Relaxed structures from a DFT study of CH2CN adsorbed on Ni/Si-terminated NiSi(111) precovered with 13.0 Si per nm²

They can include metastable forms and reference structures, such as a clean host or a free molecule. Learned potentials proposed many of the starting structures, and made any amorphous part.

A slab (C2H2NNi42Si63), relaxed in rev-vdW-DF2 with the first 51 atoms held:
110
Lattice="12.2077 0 0 -3.6401 9.4845 0 0 0 27.5" pbc="T T F"
Si 10.925 0.632 6
Si 5.643 3.794 6
Si 0.36 6.955 6
Ni 10.224 2.833 6.214
Ni 4.942 5.995 6.214
Ni -0.341 9.156 6.214
Si 5.426 0.475 6.349
Si 0.144 3.637 6.349
Si 7.069 6.798 6.349
Si 1.746 1.488 6.425
Si 8.671 4.65 6.425
Si 3.389 7.811 6.425
Ni 3.874 2.291 6.56
Ni -1.409 5.453 6.56
Ni 5.516 8.614 6.56
Si 8.455 1.331 6.774
Si 3.172 4.492 6.774
Si -2.11 7.654 6.774
Ni 6.365 2.25 7.511
Ni 1.083 5.412 7.511
Ni 8.008 8.573 7.511
Ni -0.119 1.743 7.78
Ni 6.806 4.905 7.78
Ni 1.523 8.066 7.78
Si 9.998 2.662 8.517
Si 4.716 5.824 8.517
Si -0.567 8.985 8.517
Ni 2.372 1.702 8.731
Ni 9.297 4.863 8.731
Ni 4.015 8.025 8.731
Si 6.102 0.357 8.942
Si 4.499 2.505 8.866
Si 0.82 3.518 8.942
Si -0.783 5.667 8.866
Si 7.745 6.68 8.942
Si 6.142 8.828 8.866
Ni 8.229 1.16 9.077
Ni 2.947 4.321 9.077
Ni -2.336 7.483 9.077
Si 0.603 0.2 9.291
Si 7.528 3.361 9.291
Si 2.246 6.522 9.291
Ni 10.721 1.119 10.028
Ni 5.438 4.28 10.028
Ni 0.156 7.441 10.028
Ni 4.236 0.612 10.296
Ni -1.046 3.773 10.296
Ni 5.879 6.934 10.296
Si 2.147 1.531 11.033
Si 9.072 4.692 11.033
Si 3.789 7.854 11.033
Ni 6.679 0.576 11.264
Si 8.83 1.32 11.345
Ni 1.406 3.74 11.306
Ni 8.328 6.893 11.286
Si -1.728 7.667 11.342
Si 3.55 4.508 11.359
Si 5.149 2.388 11.482
Si -0.087 5.551 11.477
Si 6.831 8.707 11.486
Ni 7.285 3.153 11.62
Ni 2.027 6.34 11.644
Ni 0.382 0.004 11.652
Si -0.292 2.219 11.766
Si 6.619 5.38 11.801
Si 1.338 8.548 11.769
Ni 9.781 3.09 12.494
Ni 4.509 6.271 12.523
Ni -0.771 9.429 12.508
Ni 3.274 2.624 12.801
Ni -1.978 5.774 12.754
Ni 4.946 8.916 12.777
Si 6.563 0.241 13.656
Si 8.235 6.522 13.692
Si 1.296 3.368 13.828
Si 9.529 1.141 13.864
Ni 5.74 2.484 13.925
Si 7.969 3.331 13.883
Si 4.212 4.354 13.901
Ni 0.516 5.667 13.92
Si -1.067 7.504 13.87
Ni -0.539 1.873 13.996
Si 2.804 6.601 14.05
Ni 1.097 8.248 14.011
Ni 7.472 8.78 13.97
Si 1.165 0.221 14.053
Ni 6.415 5.035 14.077
Si -1.344 4.151 14.218
Si 3.858 1.018 14.319
Si 5.571 7.324 14.307
Si 6.426 1.486 15.914
Si 1.2 4.779 15.945
Si 2.298 8.622 15.94
Si 8.776 1.821 16.034
Si 0.482 2.18 16.026
Si 7.698 5.36 15.996
Si 8.101 7.723 15.966
Si 10.871 0.572 16.059
Si 5.683 3.861 16.095
Si 3.542 5.005 16.119
Si 0.39 7.084 16.051
Si -1.772 8.121 16.108
Si 2.447 0.907 16.255
Si 9.666 4.001 16.26
Si 4.207 7.263 16.264
N 0.185 3.695 16.92
C -1.061 4.138 17.483
C -1.11 4.721 18.692
H 10.159 5.109 19.089
H -0.212 4.826 19.307

A slab (C2H2NNi42Si63), relaxed in rev-vdW-DF2 with the first 51 atoms held:
110
Lattice="12.2077 0 0 -3.6401 9.4845 0 0 0 27.5" pbc="T T F"
Si 10.925 0.632 6
Si 5.643 3.794 6
Si 0.36 6.955 6
Ni 10.224 2.833 6.214
Ni 4.942 5.995 6.214
Ni -0.341 9.156 6.214
Si 5.426 0.475 6.349
Si 0.144 3.637 6.349
Si 7.069 6.798 6.349
Si 1.746 1.488 6.425
Si 8.671 4.65 6.425
Si 3.389 7.811 6.425
Ni 3.874 2.291 6.56
Ni -1.409 5.453 6.56
Ni 5.516 8.614 6.56
Si 8.455 1.331 6.774
Si 3.172 4.492 6.774
Si -2.11 7.654 6.774
Ni 6.365 2.25 7.511
Ni 1.083 5.412 7.511
Ni 8.008 8.573 7.511
Ni -0.119 1.743 7.78
Ni 6.806 4.905 7.78
Ni 1.523 8.066 7.78
Si 9.998 2.662 8.517
Si 4.716 5.824 8.517
Si -0.567 8.985 8.517
Ni 2.372 1.702 8.731
Ni 9.297 4.863 8.731
Ni 4.015 8.025 8.731
Si 6.102 0.357 8.942
Si 4.499 2.505 8.866
Si 0.82 3.518 8.942
Si -0.783 5.667 8.866
Si 7.745 6.68 8.942
Si 6.142 8.828 8.866
Ni 8.229 1.16 9.077
Ni 2.947 4.321 9.077
Ni -2.336 7.483 9.077
Si 0.603 0.2 9.291
Si 7.528 3.361 9.291
Si 2.246 6.522 9.291
Ni 10.721 1.119 10.028
Ni 5.438 4.28 10.028
Ni 0.156 7.441 10.028
Ni 4.236 0.612 10.296
Ni -1.046 3.773 10.296
Ni 5.879 6.934 10.296
Si 2.147 1.531 11.033
Si 9.072 4.692 11.033
Si 3.789 7.854 11.033
Ni 6.688 0.57 11.289
Ni 1.413 3.736 11.284
Ni 8.329 6.904 11.271
Si 8.834 1.351 11.351
Si 3.555 4.493 11.355
Si -1.721 7.662 11.356
Si 5.173 2.38 11.481
Si -0.088 5.55 11.476
Si 6.819 8.717 11.486
Ni 0.38 0.004 11.629
Ni 7.294 3.168 11.647
Ni 2.028 6.333 11.651
Si -0.313 2.221 11.761
Si 6.627 5.39 11.764
Si 1.328 8.541 11.795
Ni 9.789 3.126 12.535
Ni 4.505 6.259 12.511
Ni -0.79 9.424 12.531
Ni 3.297 2.577 12.798
Ni -1.972 5.776 12.753
Ni 4.943 8.934 12.803
Si 6.562 0.211 13.687
Si 1.288 3.363 13.655
Si 8.217 6.57 13.663
Si 9.495 1.201 13.888
Ni 5.75 2.454 13.926
Si 7.983 3.326 13.943
Si 4.219 4.327 13.885
Ni 0.58 5.636 13.931
Si -1.078 7.498 13.89
Ni 7.422 8.835 13.934
Si 1.1 0.345 13.981
Ni -0.559 1.945 14.01
Ni 6.4 5.027 13.997
Si 2.807 6.601 14.038
Ni 1.074 8.22 14.07
Si 3.884 0.979 14.348
Si -1.342 4.215 14.293
Si 5.567 7.31 14.286
Si 6.496 1.465 15.916
Si 1.314 4.515 15.908
Si 7.598 5.451 15.892
Si 0.591 2.249 15.998
Si 5.734 3.817 16.045
Si 7.872 7.833 15.974
Si -2.009 7.987 16.032
Si 2.231 8.574 16.042
Si 10.852 0.763 16.058
Si 8.811 2.073 16.117
Si 3.616 4.901 16.137
Si 0.544 6.762 16.101
Si 2.392 0.739 16.205
Si 4.143 7.192 16.19
Si 9.638 4.359 16.316
N -1.074 6.718 16.858
C -1.547 5.522 17.494
C -1.221 5.222 18.761
H -1.558 4.291 19.22
H -0.609 5.898 19.364

A slab (Ni42Si63), relaxed in rev-vdW-DF2 with the first 51 atoms held:
105
Lattice="12.2077 0 0 -3.6401 9.4845 0 0 0 27.5" pbc="T T F"
Si 10.925 0.632 6
Si 5.643 3.794 6
Si 0.36 6.955 6
Ni 10.224 2.833 6.214
Ni 4.942 5.995 6.214
Ni -0.341 9.156 6.214
Si 5.426 0.475 6.349
Si 0.144 3.637 6.349
Si 7.069 6.798 6.349
Si 1.746 1.488 6.425
Si 8.671 4.65 6.425
Si 3.389 7.811 6.425
Ni 3.874 2.291 6.56
Ni -1.409 5.453 6.56
Ni 5.516 8.614 6.56
Si 8.455 1.331 6.774
Si 3.172 4.492 6.774
Si -2.11 7.654 6.774
Ni 6.365 2.25 7.511
Ni 1.083 5.412 7.511
Ni 8.008 8.573 7.511
Ni -0.119 1.743 7.78
Ni 6.806 4.905 7.78
Ni 1.523 8.066 7.78
Si 9.998 2.662 8.517
Si 4.716 5.824 8.517
Si -0.567 8.985 8.517
Ni 2.372 1.702 8.731
Ni 9.297 4.863 8.731
Ni 4.015 8.025 8.731
Si 6.102 0.357 8.942
Si 4.499 2.505 8.866
Si 0.82 3.518 8.942
Si -0.783 5.667 8.866
Si 7.745 6.68 8.942
Si 6.142 8.828 8.866
Ni 8.229 1.16 9.077
Ni 2.947 4.321 9.077
Ni -2.336 7.483 9.077
Si 0.603 0.2 9.291
Si 7.528 3.361 9.291
Si 2.246 6.522 9.291
Ni 10.721 1.119 10.028
Ni 5.438 4.28 10.028
Ni 0.156 7.441 10.028
Ni 4.236 0.612 10.296
Ni -1.046 3.773 10.296
Ni 5.879 6.934 10.296
Si 2.147 1.531 11.033
Si 9.072 4.692 11.033
Si 3.789 7.854 11.033
Ni 6.693 0.58 11.277
Si 8.837 1.339 11.349
Ni 1.41 3.741 11.277
Si 3.555 4.5 11.349
Ni 8.335 6.902 11.277
Si -1.728 7.661 11.349
Si 5.189 2.388 11.483
Si -0.093 5.549 11.483
Si 6.833 8.711 11.483
Ni 0.384 0.01 11.663
Ni 7.308 3.171 11.659
Ni 2.026 6.333 11.661
Si -0.299 2.224 11.762
Si 6.627 5.384 11.762
Si 1.345 8.547 11.762
Ni 9.794 3.106 12.515
Ni 4.513 6.266 12.513
Ni -0.77 9.427 12.513
Ni 3.309 2.589 12.779
Ni -1.973 5.75 12.778
Ni 4.953 8.912 12.779
Si 6.576 0.214 13.668
Si 1.292 3.374 13.666
Si 8.22 6.537 13.667
Si 9.508 1.163 13.861
Si 4.223 4.324 13.862
Si -1.06 7.486 13.861
Ni -0.538 1.884 13.997
Ni 5.808 2.477 13.959
Ni 6.389 5.043 13.997
Ni 0.528 5.637 13.959
Ni 1.103 8.207 13.998
Ni 7.454 8.8 13.96
Si 1.166 0.244 14.054
Si 8.093 3.405 14.056
Si 2.808 6.568 14.053
Si 3.921 0.992 14.303
Si -1.365 4.155 14.305
Si 5.565 7.314 14.303
Si 6.428 1.433 15.938
Si 0.633 2.244 15.934
Si 1.148 4.595 15.94
Si 7.566 5.4 15.93
Si 8.072 7.752 15.937
Si 2.277 8.565 15.933
Si 10.936 0.669 16.056
Si 8.778 1.787 16.065
Si 5.655 3.83 16.058
Si 3.498 4.941 16.068
Si 0.373 6.989 16.058
Si -1.785 8.101 16.068
Si 2.53 0.871 16.253
Si 9.47 4.038 16.273
Si 4.176 7.195 16.256
